Relaxed structures from a DFT study of the coincidence interface of tetragonal MoSi2(110) with O-terminated α-quartz SiO2(0001)

They can include metastable forms and reference structures, such as a clean host or a free molecule. Learned potentials proposed many of the starting structures, and made any amorphous part.

A slab (Mo36O84Si107), relaxed in r2SCAN with the first 21 atoms held:
227
Lattice="13.5521 0 0 6.7438 11.755 0 0 0 30.8272" pbc="T T F"
Si 2.061 1.657 23.661
Si 6.896 3.337 23.661
Si 11.732 5.016 23.661
Si 16.567 6.695 23.661
Si 7.851 8.374 23.661
Si 12.686 10.054 23.661
Si 17.521 11.733 23.661
O 2.021 0.115 24.3
O 6.856 1.794 24.3
O 11.692 3.473 24.3
O 2.975 5.153 24.3
O 7.811 6.832 24.3
O 12.646 8.511 24.3
O 17.481 10.191 24.3
O 10.458 1.1 24.827
O 1.741 2.78 24.827
O 6.577 4.459 24.827
O 11.412 6.138 24.827
O 16.248 7.817 24.827
O 7.531 9.497 24.827
O 12.366 11.176 24.827
Si 3.535 5.987 6.745
Si 14.751 7.253 6.744
Mo 3.505 0.74 6.827
Mo 8.022 0.745 6.836
Mo 12.538 0.743 6.837
Si 1.275 2.06 6.773
Si 5.793 2.069 6.765
Si 10.306 2.061 6.775
Si 3.474 3.335 6.785
Si 7.984 3.336 6.762
Si 12.496 3.332 6.759
Mo 14.791 4.648 6.812
Mo 5.757 4.661 6.848
Mo 10.267 4.66 6.831
Si 8.035 5.984 6.798
Si 12.551 5.976 6.751
Si 5.727 7.257 6.778
Si 10.226 7.251 6.774
Mo 8.005 8.576 6.847
Mo 12.515 8.58 6.822
Mo 17.044 8.579 6.823
Si 5.777 9.906 6.766
Si 10.286 9.902 6.785
Si 14.804 9.903 6.755
Si 7.963 11.173 6.779
Si 12.479 11.17 6.779
Si 16.999 11.176 6.764
Si 2.386 0.096 9.002
Si 6.905 0.093 8.991
Si 11.428 0.093 9.018
Si 4.623 1.386 8.991
Si 9.138 1.384 9.02
Si 13.652 1.384 8.999
Mo 2.364 2.701 9.03
Mo 6.892 2.703 9.018
Mo 11.404 2.7 9.02
Si 4.644 4.023 9.018
Si 9.158 4.017 8.992
Si 13.673 4.001 8.983
Si 6.868 5.306 9.029
Si 11.378 5.302 9
Si 15.908 5.303 8.96
Mo 4.618 6.628 9.015
Mo 9.138 6.615 9.043
Mo 13.655 6.606 8.983
Si 6.886 7.933 9.031
Si 11.399 7.934 8.983
Si 15.929 7.939 8.979
Si 9.123 9.229 9.003
Si 13.629 9.225 9.008
Si 18.155 9.226 8.983
Mo 6.866 10.541 9.024
Mo 11.386 10.54 9.035
Mo 15.9 10.529 9.003
Mo 3.497 0.748 11.224
Mo 8.045 0.739 11.22
Mo 12.513 0.716 11.239
Mo 5.73 4.671 11.233
Mo 14.786 4.682 11.227
Si 12.536 5.993 11.239
Si 14.765 7.277 11.193
Mo 7.994 8.597 11.231
Mo 12.536 8.558 11.207
Mo 17.039 8.587 11.248
Si 5.792 2.057 11.286
Si 10.291 2.057 11.304
Si 3.518 3.35 11.265
Si 12.512 3.286 11.303
Si 8.001 3.394 11.277
Mo 10.298 4.65 11.267
Si 3.519 5.978 11.271
Si 10.248 7.289 11.327
Si 5.749 9.877 11.313
Si 10.26 9.87 11.342
Si 14.761 9.916 11.312
Si 7.962 11.193 11.33
Si 17.008 11.155 11.252
Si 1.226 2.022 11.374
Si 8.006 5.971 11.362
Si 5.728 7.24 11.366
Si 12.529 11.196 11.367
Si 13.671 4.022 13.33
Si 15.876 7.876 13.315
Si 11.299 0.112 13.358
Si 4.724 1.292 13.389
Si 9.028 1.426 13.392
Mo 6.861 2.828 13.448
Si 15.981 5.28 13.392
Si 11.403 5.42 13.373
Si 6.998 8.037 13.429
Si 13.482 9.266 13.439
Si 2.41 0.222 13.46
Mo 2.354 2.737 13.531
Mo 9.101 6.631 13.486
Mo 13.693 6.602 13.549
Mo 11.303 10.507 13.473
Mo 11.393 2.687 13.565
Si 9.19 3.942 13.647
Mo 4.548 6.685 13.559
Mo 15.912 10.409 13.624
Mo 6.84 10.59 13.575
Si 18.183 9.294 13.734
Si 4.6 3.938 13.787
Si 9.131 9.307 13.781
Si 11.374 7.862 14.042
Si 7.144 5.25 14.559
O 9.843 3.677 15.25
O 18.179 8.279 15.182
Si 6.583 1.433 15.315
O 5.816 6.094 15.318
O 9.777 9.933 15.287
O 12.765 2.076 15.412
O 3.938 3.609 15.361
O 13.653 6.469 15.44
Si 14.345 2.784 15.54
O 15.892 10.118 15.54
O 6.728 11.268 15.472
O 11.184 7.823 15.711
O 7.397 0.181 15.841
O 8.266 5.623 15.795
O 5.278 1.437 16.278
Si 13.059 0.722 16.378
O 14.457 4.141 16.398
Si 5.423 7.377 16.353
Si 9.171 4.46 16.545
Si 10.431 9.032 16.511
Si 4.485 2.792 16.686
Si 15.075 10.919 16.68
Si 14.095 5.692 16.777
O 14.398 1.611 16.993
O 6.649 8.178 17.005
O 15.357 6.515 17.306
O 11.482 9.985 17.251
O 8.174 3.501 17.378
O 10.312 5.127 17.423
O 4.396 6.815 17.425
O 9.241 8.488 17.432
O 9.356 0.072 17.51
O 11.978 0.37 17.465
O 3.25 2.237 17.52
O 5.525 3.716 17.478
O 14.134 9.975 17.569
O 12.889 5.591 17.795
Si 7.809 8.382 18.188
Si 1.945 1.781 18.324
Si 16.598 6.643 18.341
Si 12.697 9.95 18.347
Si 10.682 0.052 18.434
Si 6.869 3.43 18.378
Si 11.526 5.122 18.51
O 1.97 0.327 18.957
O 6.814 1.947 18.983
O 7.566 9.732 19.043
O 11.685 3.618 19.054
O 3.088 5.245 19.127
O 7.808 7.051 19.068
O 12.596 8.533 19.083
O 17.591 10.339 19.051
O 16.433 7.959 19.235
O 12.543 11.269 19.247
O 15.132 2.995 19.288
O 6.899 4.612 19.43
O 10.554 1.255 19.46
O 11.242 6.248 19.6
Si 8.09 10.962 20.01
Si 6.284 0.835 20.073
Si 15.881 4.205 20.142
Si 16.92 9.26 20.096
Si 11.079 2.606 20.193
Si 7.266 5.994 20.188
Si 11.955 7.568 20.236
O 6.833 11.668 20.728
O 5.015 1.461 20.835
O 9.795 3.332 20.828
O 5.927 6.592 20.833
O 15.635 9.937 20.781
O 14.664 4.954 20.855
O 10.739 8.357 20.894
O 7.519 0.429 21.005
O 3.507 3.601 21.03
O 9.272 10.506 20.989
O 18.086 8.823 21.093
O 12.29 2.187 21.153
O 8.453 5.645 21.197
O 13.189 7.141 21.158
Si 13.159 1.009 21.877
Si 4.462 2.592 21.891
Si 9.279 4.443 21.922
Si 14.113 6.055 21.937
Si 5.404 7.716 21.907
Si 10.194 9.497 21.909
Si 15.089 11.06 21.855
O 14.494 1.701 22.448
O 9.632 0.038 22.476
O 5.741 3.383 22.466
O 10.609 5.135 22.486
O 15.42 6.809 22.488
O 6.714 8.455 22.47
O 11.493 10.228 22.51
O 12.211 0.258 22.923
O 8.317 3.675 22.942
O 14.093 10.341 22.884
O 3.52 1.895 22.977
O 13.192 5.287 22.993
O 4.454 6.983 22.96
O 9.266 8.759 22.976

A slab (Mo37O84Si109), relaxed in r2SCAN with the first 21 atoms held:
230
Lattice="13.5521 0 0 6.7438 11.755 0 0 0 30.8272" pbc="T T F"
Si 2.061 1.657 23.661
Si 6.896 3.337 23.661
Si 11.732 5.016 23.661
Si 16.567 6.695 23.661
Si 7.851 8.374 23.661
Si 12.686 10.054 23.661
Si 17.521 11.733 23.661
O 2.021 0.115 24.3
O 6.856 1.794 24.3
O 11.692 3.473 24.3
O 2.975 5.153 24.3
O 7.811 6.832 24.3
O 12.646 8.511 24.3
O 17.481 10.191 24.3
O 10.458 1.1 24.827
O 1.741 2.78 24.827
O 6.577 4.459 24.827
O 11.412 6.138 24.827
O 16.248 7.817 24.827
O 7.531 9.497 24.827
O 12.366 11.176 24.827
Si 3.709 2.468 6.332
Si 8.22 2.458 6.301
Si 12.752 2.47 6.312
Si 5.888 3.731 6.304
Si 10.423 3.743 6.279
Si 14.947 3.738 6.326
Mo 8.178 5.061 6.336
Si 5.943 6.391 6.298
Si 10.486 6.394 6.266
Si 15.001 6.397 6.301
Si 8.15 7.662 6.28
Si 12.682 7.667 6.285
Si 17.191 7.656 6.314
Si 8.211 10.316 6.328
Si 12.734 10.31 6.307
Si 17.242 10.31 6.315
Si 10.402 11.586 6.331
Si 14.917 11.582 6.314
Si 19.443 11.585 6.319
Mo 5.937 1.142 6.384
Mo 10.466 1.145 6.366
Mo 1.43 1.152 6.382
Mo 3.669 5.063 6.382
Mo 12.722 5.059 6.35
Mo 5.92 8.995 6.369
Mo 10.442 8.998 6.354
Mo 14.966 8.988 6.373
Si 0.321 0.511 8.544
Si 11.58 1.796 8.531
Mo 9.328 3.11 8.527
Si 2.562 4.413 8.543
Si 7.067 4.416 8.508
Si 11.603 4.418 8.509
Si 9.294 5.706 8.482
Si 13.833 5.713 8.52
Mo 7.054 7.03 8.53
Mo 11.578 7.025 8.518
Si 4.805 8.342 8.539
Si 9.333 8.349 8.505
Si 13.855 8.347 8.542
Si 7.035 9.634 8.541
Si 11.556 9.64 8.534
Si 16.072 9.631 8.539
Si 4.821 0.499 8.56
Si 9.352 0.506 8.551
Si 2.552 1.794 8.573
Si 7.046 1.789 8.552
Mo 4.805 3.103 8.576
Mo 13.848 3.106 8.582
Si 4.781 5.702 8.553
Mo 16.094 7.028 8.571
Mo 13.824 10.942 8.565
Mo 18.341 10.945 8.564
Mo 9.306 10.951 8.583
Si 10.427 6.359 10.711
Mo 1.426 1.141 10.817
Mo 5.967 1.15 10.768
Mo 10.465 1.178 10.786
Si 8.212 2.465 10.758
Si 10.449 3.743 10.81
Si 14.984 3.749 10.844
Mo 3.684 5.071 10.768
Mo 8.172 5.056 10.76
Mo 12.705 5.072 10.757
Si 5.905 6.371 10.778
Si 8.182 7.682 10.758
Si 12.728 7.69 10.763
Mo 5.926 8.998 10.814
Mo 10.443 8.978 10.765
Mo 14.957 8.98 10.785
Si 8.208 10.306 10.847
Si 14.948 11.587 10.833
Si 19.472 11.618 10.806
Si 12.71 2.457 10.902
Si 5.906 3.741 10.871
Si 15.004 6.355 10.873
Si 17.183 7.681 10.869
Si 12.698 10.335 10.87
Si 17.201 10.293 10.856
Si 3.71 2.454 10.988
Si 10.433 11.607 11.013
Si 7.08 1.833 12.879
Si 9.312 5.711 12.942
Mo 7.061 7.035 12.93
Mo 11.566 6.984 12.875
Si 9.448 0.544 12.98
Si 13.83 0.548 13.033
Mo 9.334 3.143 13.046
Mo 13.855 3.123 13.048
Si 11.638 4.41 12.973
Si 4.733 5.645 12.989
Si 13.817 5.704 13.017
Si 9.357 8.232 12.961
Si 4.791 8.334 13.032
Si 13.844 8.288 13.019
Si 7.073 9.592 13.043
Si 11.612 9.579 13.007
Mo 18.362 10.982 12.994
Si 2.471 1.729 13.127
Si 7.082 4.459 13.058
Mo 16.088 7.017 13.095
Mo 13.851 10.956 13.079
Mo 4.839 3.064 13.17
Mo 9.295 10.812 13.268
Si 16.049 9.695 13.521
Mo 11.563 1.919 13.947
Si 15.742 4.598 14.432
Si 6.133 0.561 14.871
O 15.246 10.263 15
O 5.008 1.73 15.148
O 9.796 3.209 15.104
O 3.649 3.788 15.091
Si 7.358 6.388 15.184
Si 11.731 7.186 15.208
Si 18.976 10.257 15.156
O 9.614 10.403 15.205
O 12.195 1.731 15.706
O 8.549 5.491 15.769
O 18.469 8.884 15.841
O 14.952 4.861 15.857
O 7.128 0.514 16.141
O 12.994 6.725 16.063
O 10.758 8.08 16.089
O 6.477 11.062 16.087
Si 4.326 2.8 16.269
Si 9.312 4.15 16.349
O 6.259 6.6 16.336
Si 10.027 9.49 16.492
Si 14.845 10.966 16.467
Si 12.959 0.77 16.78
Si 14.027 5.75 16.856
Si 5.312 7.765 16.973
O 5.556 3.451 17.067
O 10.581 4.8 17.106
O 3.276 2.034 17.193
O 16.154 11.528 17.21
O 14.287 1.506 17.254
O 8.221 3.402 17.278
O 8.702 8.955 17.251
O 13.878 9.981 17.294
O 11.175 10.268 17.334
O 17.525 7.06 17.431
O 13.134 4.766 17.745
O 14.958 6.75 17.675
O 11.92 0.398 17.922
O 6.174 8.552 18.047
Si 6.831 3.41 18.148
Si 2.027 1.696 18.227
Si 12.527 10.036 18.251
Si 11.628 4.808 18.369
Si 16.349 6.723 18.499
Si 7.735 8.547 18.507
Si 17.215 11.694 18.468
O 2.234 0.316 19.025
O 6.764 2.041 18.98
O 6.758 4.742 19.046
O 12.467 8.601 18.957
O 11.416 3.408 19.093
O 3.051 5.242 19.05
O 8.029 7.061 19.054
O 17.342 10.223 19.076
O 1.826 2.94 19.207
O 11.439 6.164 19.227
O 12.617 11.324 19.195
O 10.091 1.113 19.491
O 16.271 7.861 19.601
O 7.842 9.708 19.562
Si 7.275 5.959 20.021
Si 6.281 0.895 20.053
Si 15.939 4.183 20.106
Si 11.957 7.492 20.053
Si 10.854 2.376 20.218
Si 8.362 11.09 20.199
Si 16.824 9.23 20.263
O 5.983 6.639 20.719
O 4.989 1.471 20.814
O 14.693 4.884 20.832
O 10.72 8.195 20.817
O 15.573 9.951 20.947
O 7.062 11.753 20.852
O 7.485 0.488 21.031
O 9.697 3.142 20.994
O 3.583 3.692 21.041
O 8.381 5.419 21.04
O 13.21 7.069 20.97
O 12.149 1.95 21.059
O 18.1 8.867 21.152
O 9.563 10.653 21.154
Si 13.161 1.008 21.922
Si 4.469 2.609 21.873
Si 9.261 4.385 21.94
Si 14.113 6.029 21.862
Si 5.418 7.689 21.867
Si 10.275 9.375 21.878
Si 15.062 11.156 21.922
O 5.771 3.365 22.45
O 11.621 10.042 22.433
O 9.641 0.127 22.48
O 14.406 1.827 22.538
O 10.583 5.125 22.471
O 15.387 6.785 22.492
O 6.708 8.411 22.486
O 3.494 1.912 22.934
O 13.154 5.31 22.924
O 4.439 6.924 22.885
O 9.268 8.704 22.924
O 12.24 0.213 22.968
O 14.118 10.467 23.009
O 8.336 3.73 23.059

A slab (Mo38O84Si111), relaxed in r2SCAN with the first 21 atoms held:
233
Lattice="13.5521 0 0 6.7438 11.755 0 0 0 30.8272" pbc="T T F"
Si 2.061 1.657 23.661
Si 6.896 3.337 23.661
Si 11.732 5.016 23.661
Si 16.567 6.695 23.661
Si 7.851 8.374 23.661
Si 12.686 10.054 23.661
Si 17.521 11.733 23.661
O 2.021 0.115 24.3
O 6.856 1.794 24.3
O 11.692 3.473 24.3
O 2.975 5.153 24.3
O 7.811 6.832 24.3
O 12.646 8.511 24.3
O 17.481 10.191 24.3
O 10.458 1.1 24.827
O 1.741 2.78 24.827
O 6.577 4.459 24.827
O 11.412 6.138 24.827
O 16.248 7.817 24.827
O 7.531 9.497 24.827
O 12.366 11.176 24.827
Si 4.826 0.457 5.946
Si 0.307 0.458 5.989
Si 9.353 0.463 5.972
Mo 2.587 1.784 6.034
Mo 7.124 1.785 6.033
Si 4.888 3.108 5.951
Si 9.406 3.11 5.977
Si 13.912 3.107 5.962
Si 2.559 4.378 5.956
Si 7.084 4.383 5.955
Si 11.601 4.378 5.984
Mo 4.848 5.707 6.034
Mo 9.366 5.702 6.044
Mo 13.882 5.699 6.045
Si 7.132 7.027 5.978
Si 11.649 7.022 5.965
Si 16.167 7.03 5.967
Si 4.808 8.299 5.976
Si 9.32 8.298 5.98
Si 13.847 8.294 5.958
Mo 7.087 9.62 6.049
Mo 11.619 9.615 6.04
Mo 16.133 9.627 6.046
Si 9.378 10.939 5.959
Si 13.901 10.946 5.975
Si 18.413 10.945 5.989
Mo 11.631 1.782 6.051
Si 1.483 1.132 8.205
Si 6.011 1.137 8.181
Si 10.523 1.14 8.214
Si 3.713 2.422 8.179
Si 8.234 2.426 8.194
Si 12.74 2.423 8.202
Mo 5.985 3.742 8.225
Mo 10.505 3.743 8.248
Mo 15.013 3.736 8.227
Si 3.733 5.065 8.186
Si 8.253 5.061 8.2
Si 12.774 5.058 8.214
Si 10.473 6.344 8.207
Si 14.993 6.344 8.204
Si 5.956 6.351 8.195
Mo 12.75 7.65 8.23
Mo 8.227 7.663 8.249
Mo 17.257 7.673 8.24
Si 5.981 8.977 8.21
Si 10.495 8.974 8.188
Si 15.024 8.981 8.19
Si 8.199 10.261 8.207
Si 12.728 10.271 8.211
Si 17.243 10.269 8.213
Mo 10.47 11.583 8.208
Mo 15.006 11.578 8.243
Mo 19.507 11.581 8.262
Mo 4.84 5.713 10.437
Si 13.869 8.328 10.419
Mo 11.627 9.651 10.401
Si 0.335 0.447 10.539
Si 4.87 0.476 10.456
Si 9.361 0.473 10.517
Mo 2.609 1.754 10.466
Mo 7.139 1.775 10.457
Mo 11.629 1.762 10.521
Si 4.872 3.095 10.458
Si 9.373 3.097 10.493
Si 13.911 3.073 10.452
Si 2.604 4.391 10.472
Si 7.09 4.4 10.477
Si 11.641 4.415 10.501
Mo 9.36 5.706 10.496
Mo 13.904 5.697 10.497
Si 7.094 7.008 10.516
Si 11.593 7.047 10.492
Si 16.1 6.983 10.529
Si 4.824 8.301 10.48
Si 9.359 8.319 10.528
Mo 7.067 9.626 10.508
Mo 16.139 9.657 10.529
Si 9.362 10.889 10.482
Si 13.876 10.949 10.527
Si 18.399 10.939 10.532
Mo 5.975 3.744 12.605
Mo 12.752 7.656 12.616
Si 14.922 8.877 12.621
Si 1.575 1.096 12.74
Si 5.993 1.163 12.689
Si 3.777 2.403 12.677
Si 8.181 2.441 12.735
Si 12.84 2.41 12.667
Mo 15.107 3.661 12.669
Mo 10.581 3.764 12.688
Si 12.896 4.9 12.747
Si 8.252 4.978 12.732
Si 3.746 5.078 12.726
Mo 8.138 7.639 12.743
Mo 17.155 7.641 12.695
Si 8.259 10.194 12.735
Si 12.589 10.182 12.707
Mo 10.5 11.559 12.651
Si 10.524 1.184 12.766
Si 5.881 6.331 12.751
Si 10.306 6.425 12.799
Si 5.969 8.955 12.778
Si 17.239 10.259 12.774
Mo 14.952 11.602 12.938
Mo 19.554 11.612 12.928
Mo 14.944 6.286 13.449
Si 10.391 8.948 13.541
Mo 12.059 6.343 14.473
O 13.185 0.16 14.907
Si 10.961 3.041 14.937
Si 16.884 8.639 14.893
O 14.769 11.487 14.878
Si 3.689 0.219 14.976
Si 15.585 4.051 14.982
Si 7.768 6.732 15.001
O 10.428 8.776 15.201
O 14.884 5.454 15.548
O 4.474 1.469 15.645
O 8.641 5.589 15.734
O 12.191 2.402 15.75
O 18.232 8.783 15.775
O 15.711 9.284 15.779
O 9.691 3.135 15.923
O 6.393 6.773 15.863
O 3.239 3.756 16.001
O 12.879 7.084 16.082
O 9.631 11.098 16.081
Si 12.966 1.026 16.265
Si 15.084 10.721 16.285
Si 10.003 9.562 16.569
Si 4.174 2.638 16.76
Si 9.214 4.455 16.757
Si 13.993 6.177 16.803
Si 5.364 7.679 16.755
O 14.318 1.572 17.019
O 13.769 10.356 17.133
O 16.156 11.585 17.128
O 5.525 3.333 17.25
O 8.772 8.738 17.218
O 12.022 0.216 17.289
O 10.547 5.123 17.356
O 4.197 6.746 17.353
O 11.24 9.737 17.544
O 13.216 5.011 17.596
O 15.105 6.96 17.619
O 8.088 3.896 17.714
O 6.217 8.501 17.814
O 3.3 1.91 17.865
Si 10.665 0.001 18.177
Si 1.764 1.66 18.344
Si 12.645 10.076 18.287
Si 6.687 3.478 18.409
Si 11.792 5.05 18.423
Si 16.503 6.693 18.422
Si 7.711 8.399 18.441
O 16.454 5.2 19.009
O 7.899 6.883 18.961
O 17.515 10.389 19.016
O 1.749 0.232 19.052
O 10.473 1.308 19.1
O 6.847 2.052 19.106
O 11.698 3.657 19.181
O 12.95 8.768 19.168
O 12.489 11.415 19.152
O 15.022 2.939 19.279
O 11.709 6.409 19.255
O 6.36 4.71 19.379
O 16.615 7.919 19.426
O 7.801 9.504 19.565
Si 6.262 0.886 20.095
Si 11.041 2.478 20.098
Si 15.782 4.155 20.093
Si 7.171 5.931 20.109
Si 12.159 7.708 20.138
Si 16.964 9.338 20.144
Si 8.159 10.927 20.243
O 10.819 8.382 20.733
O 14.604 4.948 20.837
O 6.001 6.776 20.806
O 15.63 9.942 20.802
O 4.993 1.49 20.865
O 9.795 3.127 20.872
O 7.471 0.395 21.02
O 12.238 1.926 21.004
O 3.458 3.624 20.983
O 8.377 5.368 21.004
O 6.873 11.484 21.002
O 9.461 10.66 21.13
O 13.229 7.211 21.21
O 18.138 9.017 21.176
Si 13.163 0.96 21.934
Si 4.432 2.646 21.877
Si 9.284 4.317 21.877
Si 14.11 6.058 21.934
Si 5.4 7.82 21.917
Si 10.255 9.439 21.869
Si 15.085 11.063 21.87
O 9.651 0.049 22.456
O 14.462 1.753 22.465
O 5.721 3.42 22.473
O 10.587 5.072 22.455
O 15.425 6.779 22.491
O 6.686 8.53 22.54
O 11.559 10.135 22.485
O 4.431 7.016 22.907
O 9.262 8.671 22.87
O 14.124 10.357 22.94
O 3.502 1.946 22.974
O 8.326 3.637 22.961
O 13.178 5.297 22.985
O 12.236 0.309 23.055

A slab (Mo38O84Si111), relaxed in r2SCAN with the first 21 atoms held:
233
Lattice="13.5521 0 0 6.7438 11.755 0 0 0 30.8272" pbc="T T F"
Si 2.061 1.657 23.661
Si 6.896 3.337 23.661
Si 11.732 5.016 23.661
Si 16.567 6.695 23.661
Si 7.851 8.374 23.661
Si 12.686 10.054 23.661
Si 17.521 11.733 23.661
O 2.021 0.115 24.3
O 6.856 1.794 24.3
O 11.692 3.473 24.3
O 2.975 5.153 24.3
O 7.811 6.832 24.3
O 12.646 8.511 24.3
O 17.481 10.191 24.3
O 10.458 1.1 24.827
O 1.741 2.78 24.827
O 6.577 4.459 24.827
O 11.412 6.138 24.827
O 16.248 7.817 24.827
O 7.531 9.497 24.827
O 12.366 11.176 24.827
Si 3.801 0.259 5.877
Si 8.333 0.269 5.892
Si 12.846 0.263 5.914
Mo 6.098 1.595 5.942
Si 3.86 2.911 5.878
Si 8.387 2.909 5.904
Si 12.89 2.904 5.902
Si 6.056 4.187 5.884
Si 10.577 4.177 5.915
Si 15.08 4.176 5.896
Mo 3.819 5.506 5.941
Si 6.113 6.826 5.88
Si 10.621 6.82 5.882
Si 15.141 6.826 5.874
Si 8.303 8.095 5.893
Si 12.818 8.09 5.875
Si 17.341 8.103 5.889
Mo 15.107 9.425 5.937
Si 8.354 10.744 5.879
Si 12.876 10.754 5.87
Si 17.397 10.751 5.885
Mo 1.566 1.584 5.957
Mo 10.614 1.585 5.972
Mo 8.343 5.498 5.961
Mo 12.853 5.495 5.966
Mo 6.071 9.421 5.959
Mo 10.588 9.415 5.951
Si 4.978 0.946 8.097
Si 9.505 0.946 8.149
Si 14.008 0.938 8.147
Si 2.679 2.23 8.106
Si 7.207 2.234 8.109
Si 11.723 2.23 8.144
Mo 4.954 3.544 8.142
Si 11.745 4.846 8.147
Si 7.228 4.854 8.124
Si 16.257 4.856 8.108
Si 4.935 6.148 8.094
Si 9.451 6.135 8.124
Si 13.97 6.138 8.115
Mo 7.209 7.458 8.147
Mo 11.72 7.453 8.142
Mo 16.233 7.468 8.14
Si 9.472 8.775 8.117
Si 13.996 8.786 8.094
Si 18.518 8.779 8.131
Si 7.181 10.062 8.121
Si 11.698 10.066 8.101
Si 16.219 10.077 8.096
Mo 9.453 11.374 8.135
Mo 13.966 11.384 8.134
Mo 9.478 3.544 8.168
Mo 13.983 3.546 8.159
Mo 18.488 11.375 8.155
Mo 1.549 1.564 10.335
Mo 3.822 5.509 10.339
Si 12.838 8.096 10.318
Si 3.802 0.314 10.371
Si 8.363 0.302 10.393
Si 12.852 0.272 10.426
Mo 6.106 1.59 10.368
Mo 10.592 1.597 10.405
Si 3.81 2.885 10.424
Si 8.363 2.896 10.437
Si 6.053 4.179 10.415
Si 15.131 4.156 10.423
Mo 8.339 5.471 10.403
Mo 12.863 5.5 10.419
Si 6.072 6.784 10.402
Si 10.595 6.792 10.393
Si 15.115 6.81 10.417
Si 8.337 8.102 10.399
Si 17.363 8.126 10.367
Mo 6.073 9.405 10.419
Mo 10.583 9.416 10.378
Mo 15.103 9.452 10.358
Si 8.32 10.726 10.433
Si 17.366 10.737 10.43
Si 12.816 10.769 10.397
Si 12.86 2.866 10.498
Si 10.608 4.163 10.495
Si 13.754 8.998 12.376
Si 4.897 0.937 12.532
Si 13.968 0.983 12.587
Si 7.164 2.271 12.627
Mo 4.874 3.522 12.574
Si 7.179 4.797 12.643
Si 16.286 4.981 12.589
Si 4.871 6.15 12.644
Si 9.491 6.139 12.603
Mo 7.247 7.393 12.568
Mo 11.771 7.469 12.604
Mo 16.181 7.502 12.589
Si 9.513 8.741 12.64
Si 18.494 8.703 12.62
Mo 9.412 11.434 12.589
Mo 18.502 11.402 12.64
Mo 13.921 11.457 12.628
Si 9.577 0.949 12.687
Mo 14.166 3.522 12.689
Si 11.892 4.695 12.683
Si 14 6.106 12.694
Si 11.582 10.139 12.711
Si 16.187 10.082 12.712
Mo 9.5 3.562 12.764
Si 7.258 9.943 12.845
Mo 11.767 2.112 13.692
Mo 14.63 8.288 14.378
Si 19.366 10.351 14.691
Si 15.524 3.64 14.815
Si 7.365 6.549 14.809
Si 8.484 10.881 14.784
Si 6.563 0.467 14.851
O 9.704 3.564 14.874
Si 12.001 7.36 14.956
O 3.501 3.155 15.242
O 5.316 1.289 15.476
O 12.331 1.872 15.507
O 8.437 5.733 15.683
O 5.981 6.643 15.661
O 13.447 6.888 15.683
O 18.762 9.225 15.699
O 15.378 9.46 15.727
O 6.98 11.365 15.664
O 15.081 4.731 15.923
O 9.273 9.978 15.863
O 7.564 0.172 16.053
O 11.043 7.938 16.092
Si 9.221 4.365 16.199
Si 4.475 2.387 16.355
Si 13.181 0.966 16.549
Si 5.548 7.895 16.62
Si 14.215 5.837 16.738
Si 15.139 10.69 16.742
Si 10.346 9.218 16.835
O 14.478 1.732 17.094
O 5.531 3.377 17.055
O 8.165 3.536 17.125
O 10.482 4.905 17.069
O 11.562 10.204 17.219
O 16.504 11.387 17.214
O 3.504 1.648 17.392
O 15.251 6.809 17.447
O 6.899 8.33 17.357
O 4.303 7.363 17.466
O 12.263 0.264 17.636
O 13.061 5.124 17.554
O 14.192 10.157 17.917
O 9.484 8.617 18.025
Si 6.837 3.408 18.083
Si 2.12 1.706 18.256
Si 11.59 4.973 18.267
Si 16.582 6.905 18.388
Si 17.585 11.689 18.386
Si 12.668 10.109 18.455
Si 7.969 8.412 18.577
O 6.847 2.017 18.905
O 11.608 3.566 19.022
O 6.71 4.698 19.04
O 1.986 0.344 19.074
O 2.032 3.077 19.075
O 3.197 5.448 19.05
O 12.463 8.66 19.09
O 11.379 6.254 19.212
O 17.731 10.341 19.228
O 10.455 1.219 19.256
O 7.947 7.011 19.313
O 12.421 11.404 19.349
O 16.315 8.085 19.412
O 7.568 9.721 19.391
Si 2.493 4.333 20.037
Si 6.279 0.985 20.063
Si 11.038 2.488 20.107
Si 7.18 5.836 20.127
Si 11.939 7.505 20.116
Si 16.933 9.335 20.241
Si 8.191 10.997 20.173
O 14.724 4.939 20.726
O 5.014 1.657 20.782
O 5.879 6.499 20.814
O 9.807 3.142 20.886
O 10.714 8.142 20.928
O 15.655 10.075 20.855
O 6.951 11.633 20.939
O 7.489 0.552 21.025
O 12.283 2.046 21.01
O 13.208 7.051 20.984
O 9.451 10.502 21.025
O 3.602 3.841 21.066
O 8.284 5.258 21.116
O 18.065 8.783 21.214
Si 14.129 6.006 21.839
Si 13.167 1.027 21.926
Si 4.457 2.725 21.886
Si 9.28 4.275 21.938
Si 5.416 7.633 21.917
Si 10.253 9.376 21.9
Si 15.063 11.193 21.892
O 6.739 8.371 22.449
O 9.623 0.15 22.504
O 14.443 1.808 22.506
O 5.764 3.455 22.478
O 10.564 5.078 22.481
O 15.412 6.759 22.467
O 11.563 10.108 22.459
O 3.484 1.97 22.911
O 13.157 5.273 22.888
O 14.093 10.44 22.92
O 12.213 0.296 22.975
O 8.377 3.557 23.042
O 4.478 6.914 22.993
O 9.276 8.733 22.983
